Relaxed surfaces of ScPt2Si (Pnma)

Miller indices refer to the conventional cell with roughly a = 7.0 Å, b = 6.8 Å, c = 5.3 Å. A slab's termination, or an adsorbate's site, needn't be the most stable one. Unless it was free, the lattice is the bulk crystal's, which may come from another functional.

A (101) slab with Si2 beyond the crystal's formula (44 Pt, 22 Sc and 24 Si atoms), relaxed in r2SCAN:
90
Lattice="8.7896 0 0 0 13.8079 0 0 0 26.6716" pbc="T T F"
Sc 7.214 1.704 7.714
Sc 2.949 4.979 7.951
Sc 2.937 12.268 7.99
Pt 0.818 0.351 8.102
Pt 0.818 3.066 8.081
Si 5.708 5.21 8.161
Si 5.697 12.043 8.192
Pt 4.738 0.344 8.736
Si 2.731 1.714 8.697
Pt 4.741 3.102 8.7
Pt 4.581 7.175 8.932
Si 0.421 5.226 9.022
Si 2.646 8.636 8.997
Pt 4.579 10.076 8.961
Si 0.42 12.013 9.081
Pt 7.323 3.762 9.54
Pt 7.265 6.504 9.5
Pt 7.253 10.748 9.536
Pt 7.322 13.484 9.572
Si 6.297 8.623 9.975
Pt 2.118 6.548 10.127
Si 6.258 1.719 10.245
Pt 2.129 10.702 10.193
Pt 2.479 3.771 10.339
Pt 2.462 13.481 10.384
Sc 0.421 1.729 10.567
Sc 0.289 8.633 10.577
Sc 4.943 5.125 10.836
Sc 4.95 12.135 10.872
Sc 3.804 1.719 11.638
Sc 3.87 8.646 11.635
Sc 8.504 5.178 11.813
Sc 8.525 12.081 11.872
Pt 6.436 7.269 12.116
Pt 6.451 0.334 12.242
Pt 6.436 3.103 12.207
Pt 6.445 10.001 12.159
Si 2.522 5.196 12.273
Si 2.541 12.064 12.318
Pt 1.469 3.111 12.938
Pt 1.459 7.255 12.878
Pt 1.492 0.338 13.035
Pt 1.478 10.005 12.968
Si 8.237 8.657 13.237
Si 8.265 1.699 13.279
Si 6.134 5.205 13.392
Si 6.163 12.055 13.435
Pt 4.117 6.566 13.637
Pt 4.141 3.793 13.734
Pt 4.131 10.707 13.703
Pt 4.151 13.457 13.793
Si 3.088 1.708 14.399
Pt 7.949 6.57 14.429
Si 3.069 8.648 14.353
Pt 7.964 3.801 14.465
Pt 7.954 10.711 14.512
Pt 7.964 13.443 14.555
Sc 5.874 8.631 14.8
Sc 5.895 1.726 14.859
Sc 1.806 5.185 15.034
Sc 1.74 12.066 15.036
Sc 0.667 1.779 15.836
Sc 0.659 8.577 15.8
Sc 5.189 5.175 16.104
Sc 5.321 12.079 16.095
Pt 3.13 3.133 16.333
Pt 3.147 7.23 16.287
Si 8.142 5.185 16.426
Pt 3.492 0.356 16.544
Pt 3.48 10.009 16.479
Si 8.102 12.089 16.696
Pt 7.076 3.142 17.131
Pt 7.077 7.228 17.1
Pt 7.146 9.964 17.136
Pt 7.135 0.4 17.171
Si 5.189 1.678 17.65
Si 5.19 8.699 17.591
Pt 1.031 10.636 17.71
Si 2.964 12.076 17.675
Pt 1.029 13.537 17.74
Pt 0.872 6.56 17.936
Pt 0.869 3.802 17.972
Si 2.879 5.19 17.975
Si 8.691 1.694 18.511
Si 8.703 8.669 18.48
Pt 4.791 3.838 18.591
Pt 4.791 6.553 18.569
Sc 2.661 1.925 18.721
Sc 2.673 8.444 18.681
Sc 7.185 5.2 18.958

A (101) slab (24 Pt, 12 Sc and 12 Si atoms), relaxed in r2SCAN:
48
Lattice="6.904 0 0 0 8.7896 0 0 0 26.6716" pbc="T T F"
Sc 5.178 7.194 7.684
Sc 1.726 2.915 7.913
Pt 3.837 0.795 8.045
Pt 6.519 0.795 8.045
Si 1.726 5.708 8.152
Si 5.178 2.697 8.679
Pt 3.781 4.675 8.715
Pt 6.575 4.675 8.715
Si 1.726 0.427 9.032
Pt 0.343 7.28 9.519
Pt 3.109 7.28 9.519
Si 5.178 6.219 10.199
Pt 0.344 2.397 10.299
Pt 3.108 2.397 10.299
Sc 5.178 0.387 10.533
Sc 1.726 4.948 10.832
Sc 5.178 3.774 11.58
Sc 1.726 8.521 11.856
Pt 3.796 6.437 12.181
Pt 6.56 6.437 12.181
Si 1.726 2.542 12.316
Pt 3.798 1.471 12.94
Pt 6.558 1.471 12.94
Si 5.178 8.251 13.257
Si 1.726 6.148 13.414
Pt 0.346 4.139 13.731
Pt 3.106 4.139 13.731
Si 5.178 3.067 14.356
Pt 0.344 7.962 14.49
Pt 3.108 7.962 14.49
Sc 5.178 5.878 14.816
Sc 1.726 1.836 15.091
Sc 5.178 0.661 15.839
Sc 1.726 5.222 16.138
Pt 3.796 3.213 16.372
Pt 6.56 3.213 16.372
Si 1.726 8.18 16.472
Pt 3.795 7.119 17.153
Pt 6.561 7.119 17.153
Si 5.178 5.182 17.64
Pt 0.329 0.934 17.956
Pt 3.123 0.934 17.956
Si 1.726 2.912 17.992
Si 5.178 8.691 18.519
Pt 0.385 4.815 18.627
Pt 3.067 4.815 18.627
Sc 5.178 2.695 18.759
Sc 1.726 7.205 18.988

A (101) slab with Pt4Si4 beyond the crystal's formula (20 Pt, 8 Sc and 12 Si atoms), relaxed in r2SCAN:
40
Lattice="6.904 0 0 0 8.7896 0 0 0 25.4187" pbc="T T F"
Si 1.726 5.608 7.711
Si 5.178 2.686 8.446
Pt 3.75 4.651 8.455
Pt 6.605 4.651 8.455
Si 1.726 0.51 8.601
Pt 0.384 7.345 8.884
Pt 3.068 7.345 8.884
Si 5.178 6.352 9.364
Pt 0.309 2.153 9.601
Pt 3.143 2.153 9.601
Sc 5.178 0.318 9.965
Sc 1.726 4.868 10.311
Sc 5.178 3.845 11.071
Sc 1.726 8.458 11.259
Pt 3.816 6.448 11.541
Pt 6.54 6.448 11.541
Si 1.726 2.501 11.63
Pt 3.794 1.481 12.34
Pt 6.562 1.481 12.34
Si 5.178 8.257 12.612
Si 1.726 6.142 12.806
Pt 0.342 4.129 13.078
Pt 3.11 4.129 13.078
Si 5.178 3.109 13.788
Pt 0.364 7.951 13.878
Pt 3.088 7.951 13.878
Sc 5.178 5.942 14.16
Sc 1.726 1.765 14.347
Sc 5.178 0.742 15.108
Sc 1.726 5.291 15.454
Pt 3.761 3.457 15.818
Pt 6.595 3.457 15.818
Si 1.726 8.047 16.055
Pt 3.836 7.054 16.534
Pt 6.52 7.054 16.534
Si 5.178 5.1 16.818
Pt 0.298 0.959 16.963
Pt 3.154 0.959 16.963
Si 1.726 2.924 16.973
Si 5.178 0.002 17.708

A (101) slab with Pt4Si2 beyond the crystal's formula (48 Pt, 22 Sc and 24 Si atoms), relaxed in r2SCAN:
94
Lattice="8.7896 0 0 0 13.8079 0 0 0 26.6716" pbc="T T F"
Sc 7.2 1.72 7.692
Sc 2.913 5.217 7.936
Sc 2.908 12.045 7.943
Pt 0.805 3.064 8.048
Pt 0.876 7.3 8.039
Pt 0.876 9.966 8.046
Pt 0.806 0.38 8.053
Si 5.699 5.206 8.183
Si 5.693 12.056 8.19
Pt 4.681 0.33 8.729
Si 2.706 1.723 8.683
Pt 4.68 3.125 8.714
Si 2.707 8.631 8.757
Si 0.43 5.185 9.016
Pt 4.638 7.197 8.965
Pt 4.637 10.061 8.968
Si 0.434 12.075 9.044
Pt 7.291 3.773 9.517
Pt 7.299 6.524 9.517
Pt 7.296 10.739 9.528
Pt 7.291 13.485 9.524
Si 6.348 8.631 10.005
Si 6.218 1.724 10.206
Pt 2.401 3.774 10.307
Pt 2.324 6.529 10.349
Pt 2.4 13.481 10.317
Pt 2.324 10.73 10.361
Sc 0.385 1.724 10.541
Sc 0.374 8.629 10.537
Sc 4.926 5.112 10.852
Sc 4.933 12.139 10.864
Sc 3.776 1.725 11.584
Sc 3.854 8.627 11.57
Sc 8.515 5.179 11.821
Sc 8.522 12.078 11.852
Pt 6.45 7.256 12.13
Pt 6.463 10 12.147
Pt 6.462 0.34 12.2
Pt 6.445 3.103 12.189
Si 2.519 5.175 12.334
Si 2.525 12.085 12.347
Pt 1.463 0.345 12.966
Pt 1.467 3.101 12.951
Pt 1.462 7.257 12.974
Pt 1.458 10.011 12.994
Si 8.25 1.711 13.274
Si 8.234 8.647 13.251
Si 6.149 5.193 13.397
Si 6.165 12.065 13.421
Pt 4.143 3.803 13.721
Pt 4.146 6.559 13.705
Pt 4.152 10.701 13.677
Pt 4.148 13.454 13.698
Si 3.09 1.729 14.338
Si 3.084 8.627 14.325
Pt 7.954 3.801 14.483
Pt 7.937 6.564 14.472
Pt 7.936 10.712 14.525
Pt 7.949 13.455 14.541
Sc 5.878 8.634 14.819
Sc 5.884 1.725 14.85
Sc 1.834 5.179 15.088
Sc 1.755 12.085 15.102
Sc 0.684 1.792 15.82
Sc 0.676 8.573 15.807
Sc 5.225 5.18 16.131
Sc 5.235 12.082 16.135
Pt 3.286 0.375 16.323
Pt 3.285 9.982 16.31
Pt 3.209 3.13 16.365
Pt 3.209 7.231 16.355
Si 8.181 5.18 16.466
Si 8.051 12.081 16.666
Pt 7.109 7.227 17.148
Pt 7.103 9.973 17.143
Pt 7.1 0.38 17.155
Pt 7.109 3.131 17.155
Si 5.176 8.637 17.628
Si 5.179 1.719 17.656
Pt 0.973 10.651 17.704
Pt 0.972 13.515 17.707
Pt 0.929 6.574 17.942
Si 2.903 12.081 17.915
Pt 0.93 3.779 17.958
Si 2.904 5.181 17.989
Si 8.701 1.698 18.489
Si 8.706 8.656 18.481
Pt 4.805 3.84 18.623
Pt 4.803 6.524 18.619
Pt 4.734 10.746 18.626
Pt 4.733 13.412 18.633
Sc 2.697 1.687 18.735
Sc 2.702 8.667 18.728
Sc 7.199 5.184 18.979

A (101) slab with Pt4Si2 beyond the crystal's formula (24 Pt, 10 Sc and 12 Si atoms), relaxed in r2SCAN:
46
Lattice="6.904 0 0 0 8.7896 0 0 0 26.2154" pbc="T T F"
Sc 1.726 6.081 7.727
Pt 3.844 4.07 7.816
Pt 6.512 4.07 7.816
Si 1.726 0.076 8
Si 5.178 5.887 8.541
Pt 3.748 7.82 8.743
Pt 6.608 7.82 8.743
Si 1.726 3.611 8.78
Pt 0.359 1.7 9.297
Pt 3.093 1.7 9.297
Si 5.178 0.733 9.791
Pt 0.354 5.501 10.141
Pt 3.098 5.501 10.141
Sc 5.178 3.545 10.315
Sc 1.726 8.094 10.666
Sc 5.178 7.03 11.342
Sc 1.726 2.902 11.582
Pt 3.805 0.865 11.925
Pt 6.551 0.865 11.925
Si 1.726 5.686 12.137
Pt 3.801 4.633 12.772
Pt 6.555 4.633 12.772
Si 5.178 2.622 13.034
Si 1.726 0.558 13.182
Pt 0.349 7.337 13.444
Pt 3.103 7.337 13.444
Si 5.178 6.284 14.079
Pt 0.353 2.315 14.29
Pt 3.099 2.315 14.29
Sc 5.178 0.278 14.634
Sc 1.726 4.94 14.873
Sc 5.178 3.875 15.549
Sc 1.726 8.424 15.901
Pt 3.806 6.469 16.075
Pt 6.55 6.469 16.075
Si 1.726 2.447 16.424
Pt 3.811 1.48 16.918
Pt 6.545 1.48 16.918
Si 5.178 8.359 17.436
Pt 0.296 4.15 17.473
Pt 3.156 4.15 17.473
Si 1.726 6.083 17.674
Si 5.178 3.104 18.215
Pt 0.392 7.899 18.399
Pt 3.06 7.899 18.399
Sc 5.178 5.889 18.489

A (101) slab with Pt10Si8 beyond the crystal's formula (42 Pt, 16 Sc and 24 Si atoms), relaxed in r2SCAN:
82
Lattice="8.7896 0 0 0 13.8079 0 0 0 25.7005" pbc="T T F"
Pt 0.874 0.552 7.729
Si 5.635 5.211 7.833
Si 5.641 12.092 7.873
Si 2.709 1.759 8.441
Pt 4.651 0.318 8.639
Pt 4.671 3.184 8.555
Pt 4.677 7.225 8.607
Si 2.699 8.628 8.589
Pt 4.665 10.065 8.599
Si 0.562 12.194 8.643
Si 0.533 5.213 8.751
Pt 7.326 13.478 8.929
Pt 7.366 3.862 9.035
Pt 7.362 6.546 9.019
Pt 7.415 10.774 9.067
Si 6.352 1.763 9.496
Si 6.381 8.666 9.508
Pt 2.164 3.732 9.742
Pt 2.22 6.561 9.738
Pt 2.025 10.624 9.692
Pt 2.318 13.405 9.891
Sc 0.325 1.681 10.072
Sc 0.328 8.533 10.132
Sc 4.876 5.169 10.441
Sc 4.856 12.066 10.454
Sc 3.821 1.734 11.163
Sc 3.868 8.636 11.193
Sc 8.456 5.146 11.404
Sc 8.478 12.058 11.355
Pt 6.468 0.355 11.639
Pt 6.435 3.086 11.686
Pt 6.469 7.255 11.675
Pt 6.446 9.98 11.692
Si 2.497 5.156 11.787
Si 2.487 12.048 11.823
Pt 1.479 0.324 12.544
Pt 1.48 3.093 12.485
Pt 1.45 7.209 12.46
Pt 1.485 9.973 12.503
Si 8.257 1.72 12.747
Si 8.239 8.62 12.774
Si 6.16 12.092 12.926
Si 6.142 5.184 12.954
Pt 4.13 3.811 13.216
Pt 4.131 6.58 13.156
Pt 4.124 10.739 13.197
Pt 4.159 13.502 13.24
Si 3.112 1.748 13.914
Si 3.122 8.664 13.877
Pt 7.964 3.818 14.015
Pt 7.953 10.732 14.008
Pt 7.93 13.457 14.025
Pt 7.932 6.549 14.061
Sc 5.943 1.758 14.296
Sc 5.921 8.654 14.345
Sc 1.788 5.17 14.537
Sc 1.742 12.076 14.507
Sc 0.753 8.645 15.247
Sc 0.734 1.735 15.26
Sc 5.285 5.223 15.629
Sc 5.282 12.178 15.568
Pt 3.292 7.307 15.81
Pt 3.39 0.343 15.962
Pt 3.446 3.172 15.958
Pt 3.585 10.088 16.008
Si 8.047 5.141 16.205
Si 8.018 12.046 16.192
Pt 6.984 9.938 16.634
Pt 7.037 0.358 16.682
Pt 7.033 3.041 16.666
Pt 7.073 7.233 16.772
Si 5.077 1.691 16.949
Pt 0.939 3.72 17.145
Pt 0.959 6.586 17.061
Si 5.047 8.518 17.058
Pt 0.945 10.646 17.101
Si 2.911 12.084 17.111
Pt 0.932 13.487 17.094
Si 2.9 5.145 17.26
Si 8.759 8.62 17.827
Si 8.765 1.693 17.868
Pt 4.736 6.352 17.971

A (101) slab with Pt12Si10 beyond the crystal's formula (44 Pt, 16 Sc and 26 Si atoms), relaxed in r2SCAN:
86
Lattice="8.7896 0 0 0 13.8079 0 0 0 29.7227" pbc="T T F"
Si 7.88 1.714 9.313
Pt 0.966 0.316 9.585
Pt 0.97 3.111 9.596
Si 5.516 5.211 9.803
Si 5.54 12.032 9.792
Si 2.697 1.714 10.425
Pt 4.599 0.271 10.59
Pt 4.592 3.163 10.605
Pt 7.266 3.719 10.553
Pt 4.648 7.224 10.611
Si 2.669 8.629 10.599
Pt 4.65 10.025 10.602
Si 0.522 12.048 10.646
Pt 7.275 13.526 10.584
Si 0.511 5.18 10.669
Pt 7.319 6.424 11.112
Pt 7.322 10.81 11.091
Si 6.269 1.724 11.517
Si 6.373 8.619 11.545
Pt 2.114 6.613 11.726
Pt 2.118 10.643 11.741
Pt 2.227 3.819 11.903
Pt 2.217 13.453 11.899
Sc 0.361 1.744 12.11
Sc 0.307 8.621 12.164
Sc 4.873 12.051 12.431
Sc 4.874 5.2 12.454
Sc 3.794 1.725 13.143
Sc 3.87 8.625 13.206
Sc 8.478 5.199 13.417
Sc 8.481 12.067 13.376
Pt 6.471 0.366 13.601
Pt 6.471 3.084 13.621
Pt 6.454 7.256 13.725
Pt 6.452 9.98 13.701
Si 2.513 5.209 13.841
Si 2.505 12.054 13.825
Pt 1.47 0.341 14.526
Pt 1.46 3.124 14.516
Pt 1.461 7.254 14.496
Pt 1.469 10.008 14.519
Si 8.246 1.759 14.771
Si 8.234 8.608 14.813
Si 6.166 12.104 14.91
Si 6.153 5.145 14.952
Pt 4.149 3.78 15.207
Pt 4.14 6.563 15.197
Pt 4.141 10.704 15.203
Pt 4.149 13.458 15.227
Si 3.097 1.695 15.881
Si 3.105 8.658 15.897
Pt 7.947 10.732 16.021
Pt 7.946 13.456 15.998
Pt 7.928 3.82 16.102
Pt 7.928 6.538 16.121
Sc 5.922 1.705 16.305
Sc 5.918 8.645 16.347
Sc 1.74 12.087 16.517
Sc 1.816 5.179 16.58
Sc 0.736 1.704 17.269
Sc 0.737 8.661 17.291
Sc 5.248 5.16 17.613
Sc 5.303 12.091 17.559
Pt 3.383 3.085 17.82
Pt 3.393 7.259 17.823
Pt 3.496 0.291 17.996
Pt 3.492 10.069 17.981
Si 8.13 5.18 18.206
Si 8.026 12.093 18.178
Pt 7.08 0.48 18.611
Pt 7.077 9.902 18.632
Si 5.098 1.724 19.053
Pt 1.018 3.741 19.117
Pt 1.011 6.633 19.133
Pt 7.124 7.186 19.138
Si 5.088 8.663 19.077
Pt 0.959 10.687 19.12
Si 2.941 12.083 19.124
Pt 0.962 13.488 19.111
Pt 7.133 3.185 19.169
Si 2.913 5.19 19.297
Si 0.093 1.693 19.92
Si 0.07 8.68 19.931
Pt 4.64 3.793 20.126
Pt 4.643 6.588 20.138
Si 6.519 5.19 20.409

A (101) slab with Si2 beyond the crystal's formula (20 Pt, 10 Sc and 12 Si atoms), relaxed in r2SCAN:
42
Lattice="6.904 0 0 0 8.7896 0 0 0 26.2154" pbc="T T F"
Sc 1.726 6.099 7.806
Si 1.726 0.083 7.994
Pt 3.743 7.807 8.733
Pt 6.613 7.807 8.733
Si 1.726 3.646 8.799
Si 5.178 5.836 8.776
Pt 0.371 1.711 9.31
Pt 3.081 1.711 9.31
Si 5.178 0.727 9.782
Pt 0.328 5.392 10.05
Pt 3.124 5.392 10.05
Sc 5.178 3.509 10.375
Sc 1.726 8.1 10.646
Sc 5.178 7.066 11.428
Sc 1.726 2.901 11.568
Pt 3.814 0.854 11.94
Pt 6.542 0.854 11.94
Si 1.726 5.689 12.071
Pt 3.799 4.652 12.78
Pt 6.557 4.652 12.78
Si 5.178 2.631 13.046
Si 1.726 0.549 13.169
Pt 0.347 7.318 13.436
Pt 3.105 7.318 13.436
Si 5.178 6.281 14.145
Pt 0.362 2.326 14.276
Pt 3.09 2.326 14.276
Sc 5.178 0.279 14.647
Sc 1.726 4.903 14.787
Sc 5.178 3.869 15.569
Sc 1.726 8.461 15.84
Pt 3.78 6.578 16.165
Pt 6.576 6.578 16.165
Si 1.726 2.453 16.434
Pt 3.823 1.469 16.905
Pt 6.533 1.469 16.905
Si 1.726 6.134 17.439
Si 5.178 8.323 17.417
Pt 0.291 4.163 17.483
Pt 3.161 4.163 17.483
Si 5.178 3.097 18.222
Sc 5.178 5.871 18.41

A (101) slab with Pt2Si4 beyond the crystal's formula (22 Pt, 10 Sc and 14 Si atoms), relaxed in r2SCAN:
46
Lattice="6.904 0 0 0 8.7896 0 0 0 26.2154" pbc="T T F"
Sc 1.716 6.081 7.711
Si 6.593 3.765 7.949
Pt 4.207 3.989 7.851
Si 1.718 0.054 7.966
Si 1.97 3.632 8.748
Si 5.195 5.872 8.739
Pt 3.751 7.793 8.705
Pt 6.634 7.796 8.769
Pt 0.268 1.765 9.131
Pt 3.046 1.632 9.315
Si 5.171 0.693 9.788
Pt 0.315 5.292 10.02
Pt 3.092 5.521 10.139
Sc 5.052 3.464 10.447
Sc 1.786 8.082 10.654
Sc 5.246 7.026 11.397
Sc 1.653 2.899 11.558
Pt 6.552 0.837 11.899
Pt 3.818 0.872 11.917
Si 1.68 5.688 12.109
Pt 6.497 4.65 12.735
Pt 3.725 4.616 12.782
Si 1.718 0.573 13.137
Si 5.186 2.607 13.078
Pt 3.179 7.354 13.433
Pt 0.406 7.319 13.48
Si 5.224 6.281 14.106
Pt 0.352 2.343 14.316
Pt 3.086 2.308 14.299
Sc 5.251 0.281 14.657
Sc 1.658 4.943 14.818
Sc 5.118 3.887 15.561
Sc 1.852 8.506 15.769
Pt 3.812 6.448 16.076
Pt 6.589 6.677 16.195
Si 1.733 2.487 16.427
Pt 3.858 1.548 16.9
Pt 6.636 1.415 17.084
Pt 0.27 4.174 17.447
Pt 3.153 4.176 17.51
Si 1.709 6.098 17.476
Si 4.934 8.338 17.467
Si 5.186 3.126 18.249
Si 0.311 8.205 18.267
Pt 2.697 7.981 18.364
Sc 5.188 5.889 18.504

A (101) slab with Pt12Si8 beyond the crystal's formula (44 Pt, 16 Sc and 24 Si atoms), relaxed in r2SCAN:
84
Lattice="8.7896 0 0 0 13.8079 0 0 0 25.7005" pbc="T T F"
Pt 0.878 0.381 7.674
Pt 0.868 3.06 7.668
Si 5.643 5.2 7.848
Si 5.65 12.071 7.843
Si 2.71 1.728 8.382
Pt 4.657 0.298 8.57
Pt 4.66 3.156 8.561
Si 0.546 5.188 8.606
Pt 4.669 7.214 8.619
Si 2.7 8.636 8.586
Pt 4.669 10.056 8.61
Si 0.554 12.065 8.618
Pt 7.329 3.821 8.989
Pt 7.383 6.522 9.049
Pt 7.382 10.746 9.048
Pt 7.335 13.447 8.98
Si 6.341 1.728 9.494
Si 6.38 8.635 9.513
Pt 2.114 6.606 9.696
Pt 2.125 10.657 9.73
Pt 2.308 3.831 9.871
Pt 2.3 13.446 9.893
Sc 0.324 1.737 10.024
Sc 0.326 8.632 10.14
Sc 4.867 5.161 10.447
Sc 4.862 12.095 10.435
Sc 3.827 1.731 11.132
Sc 3.894 8.627 11.195
Sc 8.464 5.184 11.334
Sc 8.476 12.083 11.336
Pt 6.458 0.361 11.655
Pt 6.465 3.103 11.659
Pt 6.462 7.262 11.686
Pt 6.46 9.989 11.681
Si 2.485 5.185 11.832
Si 2.493 12.072 11.833
Pt 1.454 3.113 12.502
Pt 1.45 7.247 12.458
Pt 1.476 10.004 12.513
Pt 1.485 0.347 12.556
Si 8.242 1.728 12.749
Si 8.235 8.626 12.784
Si 6.164 12.086 12.917
Si 6.157 5.176 12.952
Pt 4.124 6.557 13.145
Pt 4.156 3.791 13.199
Pt 4.134 10.708 13.188
Pt 4.16 13.465 13.242
Si 3.125 1.719 13.869
Si 3.116 8.64 13.868
Pt 7.934 3.801 14.042
Pt 7.941 6.543 14.045
Pt 7.939 10.723 14.02
Pt 7.937 13.449 14.015
Sc 5.935 1.72 14.366
Sc 5.923 8.629 14.365
Sc 1.716 12.085 14.506
Sc 1.782 5.173 14.569
Sc 0.743 1.743 15.254
Sc 0.748 8.616 15.265
Sc 5.284 12.079 15.56
Sc 5.286 5.167 15.677
Pt 3.302 3.073 15.829
Pt 3.31 7.266 15.808
Pt 3.495 0.298 16.005
Pt 3.485 10.055 15.971
Si 8.058 5.176 16.207
Si 8.019 12.077 16.188
Pt 7.017 0.382 16.652
Pt 7.071 3.083 16.712
Pt 7.065 7.264 16.72
Pt 7.017 9.966 16.652
Si 5.063 1.716 17.094
Pt 0.95 3.748 17.14
Pt 0.952 6.606 17.13
Si 5.056 8.647 17.083
Pt 0.94 10.656 17.091
Si 2.909 12.076 17.114
Pt 0.941 13.498 17.081
Si 2.899 5.176 17.318
Si 8.756 1.704 17.852
Si 8.749 8.641 17.858
Pt 4.741 3.843 18.033
Pt 4.732 6.523 18.027

A (101) slab with Pt6Si4 beyond the crystal's formula (22 Pt, 8 Sc and 12 Si atoms), relaxed in r2SCAN:
42
Lattice="6.904 0 0 0 8.7896 0 0 0 25.7005" pbc="T T F"
Pt 6.369 0.888 7.734
Si 1.685 5.652 7.856
Si 5.146 2.715 8.434
Si 1.63 0.579 8.647
Pt 3.719 4.683 8.559
Pt 6.568 4.666 8.655
Pt 0.316 7.341 8.929
Pt 3.021 7.415 9.063
Si 5.119 6.376 9.503
Pt 3.206 2.056 9.701
Pt 0.435 2.342 9.887
Sc 5.288 0.33 10.104
Sc 1.75 4.863 10.448
Sc 5.164 3.839 11.138
Sc 1.771 8.476 11.358
Pt 6.563 6.487 11.636
Pt 3.831 6.438 11.694
Si 1.765 2.48 11.844
Pt 3.834 1.481 12.509
Pt 6.598 1.451 12.53
Si 5.19 8.238 12.768
Si 1.714 6.162 12.933
Pt 3.07 4.128 13.192
Pt 0.306 4.159 13.171
Si 5.139 3.13 13.856
Pt 3.073 7.961 14.006
Pt 0.341 7.913 14.065
Sc 5.133 5.923 14.342
Sc 1.74 1.771 14.563
Sc 5.154 0.747 15.253
Sc 1.615 5.279 15.597
Pt 6.469 3.268 15.813
Pt 3.698 3.554 15.999
Si 1.785 8.023 16.197
Pt 3.883 6.984 16.638
Pt 6.588 7.058 16.772
Pt 0.336 0.944 17.045
Pt 3.185 0.927 17.141
Si 5.274 5.031 17.054
Si 1.758 2.895 17.267
Si 5.219 8.748 17.845
Pt 0.535 4.722 17.966

A (101) slab with Pt6Si6 beyond the crystal's formula (22 Pt, 8 Sc and 14 Si atoms), relaxed in r2SCAN:
44
Lattice="6.904 0 0 0 8.7896 0 0 0 25.7005" pbc="T T F"
Si 6.621 0.535 7.729
Pt 4.286 0.813 7.653
Si 1.669 5.659 7.794
Si 1.942 0.644 8.372
Pt 3.723 4.67 8.505
Si 5.185 2.723 8.559
Pt 6.586 4.664 8.649
Pt 2.983 7.346 8.989
Pt 0.228 7.372 8.972
Si 5.09 6.331 9.511
Pt 0.292 2.092 9.771
Pt 3.074 2.294 9.831
Sc 5.056 0.292 10.192
Sc 1.791 4.858 10.41
Sc 5.215 3.856 11.173
Sc 1.623 8.494 11.232
Pt 3.784 6.513 11.636
Pt 6.516 6.445 11.667
Si 1.703 2.484 11.825
Pt 3.745 1.438 12.525
Pt 6.508 1.481 12.508
Si 5.2 8.217 12.828
Si 1.704 6.182 12.872
Pt 0.396 4.129 13.193
Pt 3.159 4.172 13.176
Si 5.201 3.125 13.876
Pt 0.388 7.954 14.034
Pt 3.12 7.886 14.064
Sc 1.689 1.754 14.527
Sc 5.28 5.905 14.469
Sc 5.113 0.752 15.29
Sc 1.848 5.318 15.508
Pt 3.83 3.316 15.87
Pt 6.612 3.518 15.929
Si 1.814 8.068 16.189
Pt 6.676 7.027 16.729
Pt 3.921 7.053 16.712
Pt 0.318 0.946 17.052
Si 1.719 2.887 17.141
Pt 3.181 0.94 17.195
Si 4.962 4.966 17.328
Si 5.235 8.74 17.907
Pt 2.618 4.796 18.048
Si 0.283 5.074 17.972

A (101) slab with Pt14Si10 beyond the crystal's formula (46 Pt, 16 Sc and 26 Si atoms), relaxed in r2SCAN:
88
Lattice="8.7896 0 0 0 13.8079 0 0 0 29.7227" pbc="T T F"
Si 7.892 1.626 9.331
Pt 0.974 0.235 9.554
Pt 0.983 3.034 9.639
Si 5.519 5.146 9.802
Pt 0.783 9.691 9.759
Si 5.584 11.977 9.799
Si 2.717 1.661 10.404
Si 2.683 8.601 10.437
Pt 4.634 0.243 10.499
Pt 7.266 3.66 10.505
Pt 4.659 7.184 10.546
Si 0.566 11.926 10.54
Pt 4.591 3.127 10.675
Si 0.525 5.128 10.694
Pt 4.648 9.993 10.671
Pt 7.321 13.472 10.706
Pt 7.306 10.709 11.019
Pt 7.328 6.36 11.119
Si 6.276 1.679 11.522
Si 6.368 8.542 11.547
Pt 2.117 6.663 11.734
Pt 2.247 3.872 11.918
Pt 2.282 10.756 11.867
Pt 2.207 13.516 11.894
Sc 0.371 1.792 12.118
Sc 0.306 8.665 12.154
Sc 4.859 12.103 12.424
Sc 4.87 5.248 12.459
Sc 3.795 1.735 13.134
Sc 3.847 8.619 13.141
Sc 8.487 12.091 13.301
Sc 8.482 5.215 13.439
Pt 6.481 0.373 13.606
Pt 6.471 3.096 13.6
Pt 6.45 7.268 13.738
Pt 6.484 9.999 13.667
Si 2.509 5.228 13.859
Si 2.483 12.074 13.874
Pt 1.464 0.355 14.53
Pt 1.457 3.134 14.518
Pt 1.455 7.265 14.529
Pt 1.45 10.02 14.563
Si 8.242 1.771 14.77
Si 8.219 8.621 14.827
Si 6.18 12.09 14.895
Si 6.158 5.133 14.953
Pt 4.152 3.77 15.205
Pt 4.145 6.549 15.193
Pt 4.16 10.692 15.159
Pt 4.155 13.447 15.194
Si 3.127 8.638 15.849
Si 3.101 1.676 15.863
Pt 7.95 13.444 15.984
Pt 7.928 3.808 16.122
Pt 7.918 6.531 16.117
Pt 7.916 10.713 16.056
Sc 5.918 1.689 16.284
Sc 5.912 8.621 16.422
Sc 1.815 5.169 16.589
Sc 1.763 12.093 16.581
Sc 0.739 1.656 17.264
Sc 0.751 8.608 17.299
Sc 5.238 5.112 17.605
Sc 5.304 12.047 17.569
Pt 3.363 3.032 17.805
Pt 3.402 7.195 17.829
Pt 3.327 9.956 17.855
Pt 3.492 0.241 17.989
Si 8.123 5.225 18.201
Si 8.031 12.169 18.176
Pt 7.072 0.544 18.604
Pt 7.094 10.003 18.703
Si 5.085 1.775 19.028
Pt 1.019 3.777 19.048
Pt 7.078 7.24 19.016
Pt 0.962 10.719 19.052
Pt 7.133 3.244 19.218
Pt 0.976 6.661 19.223
Si 5.043 8.786 19.183
Pt 0.951 13.528 19.177
Si 2.892 5.243 19.319
Si 2.927 12.111 19.286
Si 0.09 1.758 19.92
Si 0.026 8.735 19.924
Pt 4.827 11.021 19.964
Pt 4.626 3.87 20.083
Pt 4.635 6.669 20.169
Si 6.507 5.278 20.392
